Relaxed structures: P-3m1 PtS2(0001) on C2/c SrAl4O7(100)

9 cells of PtS2(0001) on 2 of SrAl4O7(100), with [11-20] along [01-1]; the film is strained by +3.8% and −2.5% in the plane and −0.7% along its normal. The learned potential PET-MAD placed the film on the substrate, for up to three pairs of terminations. DFT then relaxed up to 6 Å on each side of the interface, with the rest of the substrate held and the rest of the film rigid, and the same atoms of each slab alone.

The interface (48 Al, 84 O, 45 Pt, 90 S and 12 Sr atoms), relaxed in r2SCAN+rVV10:
279
Lattice="5.5341 9.0115 0 -5.5341 9.0115 0 0 0 57.6" pbc="T T F"
O -2.176 8.813 7.249
O 3.358 8.813 7.249
Sr -1.154 6.594 7.538
Sr -1.154 15.606 7.538
O -0.379 2.238 8.217
O -2.256 4.504 8.21
O -0.379 11.249 8.217
O -2.256 13.515 8.21
Al -1.138 9.763 8.348
Al 4.396 9.763 8.348
O 0.365 4.993 8.371
O 0.365 14.004 8.371
Al -3.488 8.602 8.506
Al 2.046 8.602 8.506
Al -0.802 3.768 8.828
Al -0.802 12.779 8.828
O -3.183 6.946 8.854
O 2.351 6.946 8.854
Al 1.942 5.259 8.992
O 0.226 8.619 8.964
Al 1.942 14.27 8.992
O 0.226 17.631 8.964
O -2.583 9.826 9.422
O 2.951 9.826 9.422
O -0.95 3.908 10.664
O 1.818 4.798 10.705
O -0.95 12.92 10.664
O 1.818 13.81 10.705
Al 0.209 8.197 10.85
Al 0.209 17.208 10.85
Al -2.553 9.805 11.152
Al 2.981 9.805 11.152
O -0.315 6.613 11.323
O -0.315 15.625 11.323
Al 0.226 4.976 11.516
Al 0.226 13.987 11.516
O -3.791 8.633 11.569
O 1.743 8.633 11.569
O -0.965 9.263 11.599
O 4.569 9.262 11.599
Al -2.491 12.907 11.6
Al 3.043 12.907 11.6
O -2.985 11.293 11.867
O 2.549 11.293 11.867
Sr 0.548 1.714 13.09
O 0.548 4.277 13.09
O -2.219 4.734 13.09
Sr -2.219 7.298 13.09
Sr 3.315 7.298 13.09
Sr 0.548 10.725 13.09
O 0.548 13.289 13.09
O -2.219 13.746 13.09
Al -1.861 3.968 14.61
Al 0.906 5.043 14.61
O -0.667 8.661 14.576
O 4.867 8.661 14.576
O -3.434 9.362 14.576
O 2.1 9.362 14.576
Al -1.861 12.98 14.61
Al 0.906 14.055 14.61
O -1.319 2.335 14.655
O -4.086 6.676 14.655
O 1.448 6.676 14.655
O -1.319 11.347 14.655
Al -4.627 8.228 15.194
Al 0.907 8.228 15.194
Al -1.86 9.795 15.194
Al 3.674 9.795 15.194
O 2.083 4.002 15.468
O -0.684 5.009 15.468
O 2.083 13.014 15.468
O -0.684 14.021 15.468
O -4.72 8.508 16.961
O 0.814 8.508 16.961
O -1.953 9.515 16.961
O 3.581 9.515 16.961
Al 1.991 3.722 17.235
Al -0.776 5.29 17.235
Al 1.991 12.733 17.235
Al -0.776 14.301 17.235
O -1.318 6.841 17.774
Al -0.775 8.474 17.819
Al 4.759 8.474 17.819
Al -3.542 9.549 17.819
Al 1.992 9.549 17.819
O -4.085 11.182 17.774
O 1.449 11.182 17.774
O -1.318 15.853 17.774
O -1.97 4.156 17.853
O 0.797 4.856 17.853
O -1.97 13.167 17.853
O 0.797 13.867 17.853
Sr -0.418 2.792 19.339
Sr -3.185 6.22 19.339
Sr 2.349 6.22 19.339
O -3.185 8.783 19.339
O 2.349 8.783 19.339
O -0.418 9.24 19.339
O 5.116 9.24 19.339
Sr -0.418 11.803 19.339
O -2.406 11.235 20.579
O 3.125 11.226 20.579
O 1.099 4.259 20.831
Al -2.909 9.618 20.83
Al 2.619 9.612 20.833
O 1.099 13.267 20.831
O -1.612 4.882 20.862
Al -0.096 8.548 20.913
O -1.613 13.904 20.874
Al -0.1 17.559 20.917
O 0.444 6.909 21.086
O 0.451 15.922 21.125
Al -2.85 12.726 21.278
Al 2.685 12.72 21.276
Al -0.077 5.33 21.571
Al -0.073 14.332 21.58
O -1.682 8.723 21.733
O 3.836 8.695 21.725
O -4.46 9.629 21.76
O 1.076 9.612 21.78
O -2.834 12.712 23.012
O 2.707 12.702 23.008
O -0.106 4.892 23.446
Al -1.804 8.253 23.445
Al 3.717 8.261 23.448
O -0.101 13.883 23.464
O -2.231 6.569 23.552
O 3.332 6.576 23.645
Al 0.932 9.734 23.621
Al -4.599 9.765 23.597
Al -1.914 4.923 23.915
Al -1.926 13.924 23.939
O -0.242 17.571 24.044
Al 1.246 3.764 24.075
O -0.231 8.509 24.083
Al 1.275 12.752 24.094
O 0.502 2.272 24.243
O -3.145 9.027 24.204
O 2.395 9.028 24.236
O 0.525 11.262 24.271
Sr 1.243 15.934 24.813
Sr 1.304 6.957 25.018
O 2.293 4.676 25.196
O 2.333 13.7 25.188
S 1.307 2.959 27.598
S -0.551 5.981 27.606
S -2.403 8.979 27.614
S 1.303 8.983 27.62
S -0.55 11.998 27.591
S 3.139 11.965 27.592
S 3.189 6.015 27.668
S 4.997 8.965 27.655
S 1.259 15.016 27.708
Pt -0.544 3.927 28.82
Pt -0.551 9.951 28.824
Pt 1.296 12.939 28.836
Pt -2.388 12.95 28.833
Pt 1.3 6.949 28.861
Pt -2.392 6.953 28.861
Pt 3.145 9.95 28.851
Pt -4.231 9.952 28.859
Pt -0.547 15.971 28.94
S -0.551 1.914 30.042
S -2.386 4.887 30.049
S 1.296 4.892 30.046
S -0.549 7.918 30.05
S -2.381 10.923 30.034
S 1.295 10.917 30.033
S -4.201 7.923 30.109
S 3.115 7.917 30.103
S -0.548 13.889 30.086
S 1.299 2.787 32.689
S -0.546 5.79 32.689
S 3.144 5.79 32.689
S -2.39 8.794 32.689
S 1.299 8.794 32.689
S 4.988 8.794 32.689
S -0.546 11.798 32.689
S 3.144 11.798 32.689
S 1.299 14.802 32.689
Pt -0.546 3.755 33.905
Pt -2.391 6.759 33.905
Pt 1.299 6.759 33.905
Pt -4.235 9.763 33.905
Pt -0.546 9.763 33.905
Pt 3.143 9.763 33.905
Pt -2.391 12.766 33.905
Pt 1.299 12.766 33.905
Pt -0.546 15.77 33.905
S -0.546 1.72 35.12
S -2.39 4.724 35.12
S 1.299 4.724 35.12
S -4.235 7.728 35.12
S -0.546 7.728 35.12
S 3.144 7.728 35.12
S -2.39 10.732 35.12
S 1.299 10.732 35.12
S -0.546 13.736 35.12
S 1.299 2.787 37.748
S -0.546 5.79 37.748
S 3.144 5.79 37.748
S -2.39 8.794 37.748
S 1.299 8.794 37.748
S 4.988 8.794 37.748
S -0.546 11.798 37.748
S 3.144 11.798 37.748
S 1.299 14.802 37.748
Pt -0.546 3.755 38.965
Pt -2.391 6.759 38.965
Pt 1.299 6.759 38.965
Pt -4.235 9.763 38.965
Pt -0.546 9.763 38.965
Pt 3.143 9.763 38.965
Pt -2.391 12.766 38.965
Pt 1.299 12.766 38.965
Pt -0.546 15.77 38.965
S -0.546 1.72 40.18
S -2.39 4.724 40.18
S 1.299 4.724 40.18
S -4.235 7.728 40.18
S -0.546 7.728 40.18
S 3.144 7.728 40.18
S -2.39 10.732 40.18
S 1.299 10.732 40.18
S -0.546 13.736 40.18
S 1.299 2.787 42.808
S -0.546 5.79 42.808
S 3.144 5.79 42.808
S -2.39 8.794 42.808
S 1.299 8.794 42.808
S 4.988 8.794 42.808
S -0.546 11.798 42.808
S 3.144 11.798 42.808
S 1.299 14.802 42.808
Pt -0.546 3.755 44.025
Pt -2.391 6.759 44.025
Pt 1.299 6.759 44.025
Pt -4.235 9.763 44.025
Pt -0.546 9.763 44.025
Pt 3.143 9.763 44.025
Pt -2.391 12.766 44.025
Pt 1.299 12.766 44.025
Pt -0.546 15.77 44.025
S -0.546 1.72 45.24
S -2.39 4.724 45.24
S 1.299 4.724 45.24
S -4.235 7.728 45.24
S -0.546 7.728 45.24
S 3.144 7.728 45.24
S -2.39 10.732 45.24
S 1.299 10.732 45.24
S -0.546 13.736 45.24
S 1.301 2.65 47.86
S -0.543 5.654 47.86
S 3.146 5.654 47.86
S -2.388 8.658 47.86
S 1.301 8.658 47.86
S 4.991 8.658 47.86
S -0.543 11.662 47.86
S 3.146 11.662 47.86
S 1.301 14.666 47.86
Pt -0.543 3.612 49.065
Pt -2.388 6.616 49.065
Pt 1.301 6.616 49.065
Pt -4.233 9.62 49.065
Pt -0.543 9.62 49.065
Pt 3.146 9.62 49.065
Pt -2.388 12.624 49.065
Pt 1.301 12.624 49.065
Pt -0.543 15.628 49.065
S -0.543 1.571 50.291
S -2.388 4.575 50.291
S 1.301 4.575 50.291
S -4.233 7.579 50.291
S -0.543 7.579 50.291
S 3.146 7.579 50.291
S -2.388 10.583 50.291
S 1.301 10.583 50.291
S -0.543 13.586 50.291

The strained slab of P-3m1 PtS2(0001) alone (45 Pt and 90 S atoms), relaxed in r2SCAN+rVV10:
135
Lattice="5.5341 9.0115 0 -5.5341 9.0115 0 0 0 35.84" pbc="T T F"
S 1.297 2.975 6.596
S -0.548 5.979 6.596
S 3.142 5.979 6.596
S -2.392 8.983 6.596
S 1.297 8.983 6.596
S 4.986 8.983 6.596
S -0.548 11.987 6.596
S 3.142 11.987 6.596
S 1.297 14.991 6.596
Pt -0.548 3.938 7.821
Pt -2.393 6.942 7.821
Pt 1.297 6.942 7.821
Pt -4.237 9.946 7.821
Pt -0.548 9.946 7.821
Pt 3.141 9.946 7.821
Pt -2.393 12.95 7.821
Pt 1.297 12.95 7.821
Pt -0.548 15.953 7.821
S -0.548 1.899 9.028
S -2.393 4.902 9.028
S 1.296 4.902 9.028
S -4.238 7.906 9.028
S -0.548 7.906 9.028
S 3.141 7.906 9.028
S -2.393 10.91 9.028
S 1.296 10.91 9.028
S -0.548 13.914 9.028
S 1.297 2.823 11.642
S -0.548 5.827 11.642
S 3.141 5.827 11.642
S -2.393 8.831 11.642
S 1.297 8.831 11.642
S 4.986 8.831 11.642
S -0.548 11.834 11.642
S 3.142 11.834 11.642
S 1.297 14.838 11.642
Pt -0.548 3.791 12.858
Pt -2.393 6.795 12.858
Pt 1.296 6.795 12.858
Pt -4.238 9.799 12.858
Pt -0.548 9.799 12.858
Pt 3.141 9.799 12.858
Pt -2.393 12.803 12.858
Pt 1.296 12.803 12.858
Pt -0.548 15.807 12.858
S -0.548 1.757 14.073
S -2.392 4.761 14.073
S 1.297 4.761 14.073
S -4.237 7.764 14.073
S -0.548 7.764 14.073
S 3.142 7.764 14.073
S -2.392 10.768 14.073
S 1.297 10.768 14.073
S -0.548 13.772 14.073
S 1.297 2.823 16.702
S -0.548 5.827 16.702
S 3.141 5.827 16.702
S -2.393 8.831 16.702
S 1.297 8.831 16.702
S 4.986 8.831 16.702
S -0.548 11.834 16.702
S 3.142 11.834 16.702
S 1.297 14.838 16.702
Pt -0.548 3.791 17.918
Pt -2.393 6.795 17.918
Pt 1.296 6.795 17.918
Pt -4.238 9.799 17.918
Pt -0.548 9.799 17.918
Pt 3.141 9.799 17.918
Pt -2.393 12.803 17.918
Pt 1.296 12.803 17.918
Pt -0.548 15.807 17.918
S -0.548 1.757 19.133
S -2.392 4.761 19.133
S 1.297 4.761 19.133
S -4.237 7.764 19.133
S -0.548 7.764 19.133
S 3.142 7.764 19.133
S -2.392 10.768 19.133
S 1.297 10.768 19.133
S -0.548 13.772 19.133
S 1.297 2.823 21.762
S -0.548 5.827 21.762
S 3.141 5.827 21.762
S -2.393 8.831 21.762
S 1.297 8.831 21.762
S 4.986 8.831 21.762
S -0.548 11.834 21.762
S 3.142 11.834 21.762
S 1.297 14.838 21.762
Pt -0.548 3.791 22.978
Pt -2.393 6.795 22.978
Pt 1.296 6.795 22.978
Pt -4.238 9.799 22.978
Pt -0.548 9.799 22.978
Pt 3.141 9.799 22.978
Pt -2.393 12.803 22.978
Pt 1.296 12.803 22.978
Pt -0.548 15.807 22.978
S -0.548 1.757 24.193
S -2.392 4.761 24.193
S 1.297 4.761 24.193
S -4.237 7.764 24.193
S -0.548 7.764 24.193
S 3.142 7.764 24.193
S -2.392 10.768 24.193
S 1.297 10.768 24.193
S -0.548 13.772 24.193
S 1.299 2.687 26.813
S -0.546 5.691 26.813
S 3.144 5.691 26.813
S -2.39 8.694 26.813
S 1.299 8.694 26.813
S 4.988 8.694 26.813
S -0.546 11.698 26.813
S 3.144 11.698 26.813
S 1.299 14.702 26.813
Pt -0.546 3.649 28.019
Pt -2.39 6.653 28.019
Pt 1.299 6.653 28.019
Pt -4.235 9.656 28.019
Pt -0.546 9.656 28.019
Pt 3.144 9.656 28.019
Pt -2.39 12.66 28.019
Pt 1.299 12.66 28.019
Pt -0.546 15.664 28.019
S -0.545 1.608 29.244
S -2.39 4.611 29.244
S 1.299 4.611 29.244
S -4.235 7.615 29.244
S -0.546 7.615 29.244
S 3.144 7.615 29.244
S -2.39 10.619 29.244
S 1.299 10.619 29.244
S -0.545 13.623 29.244
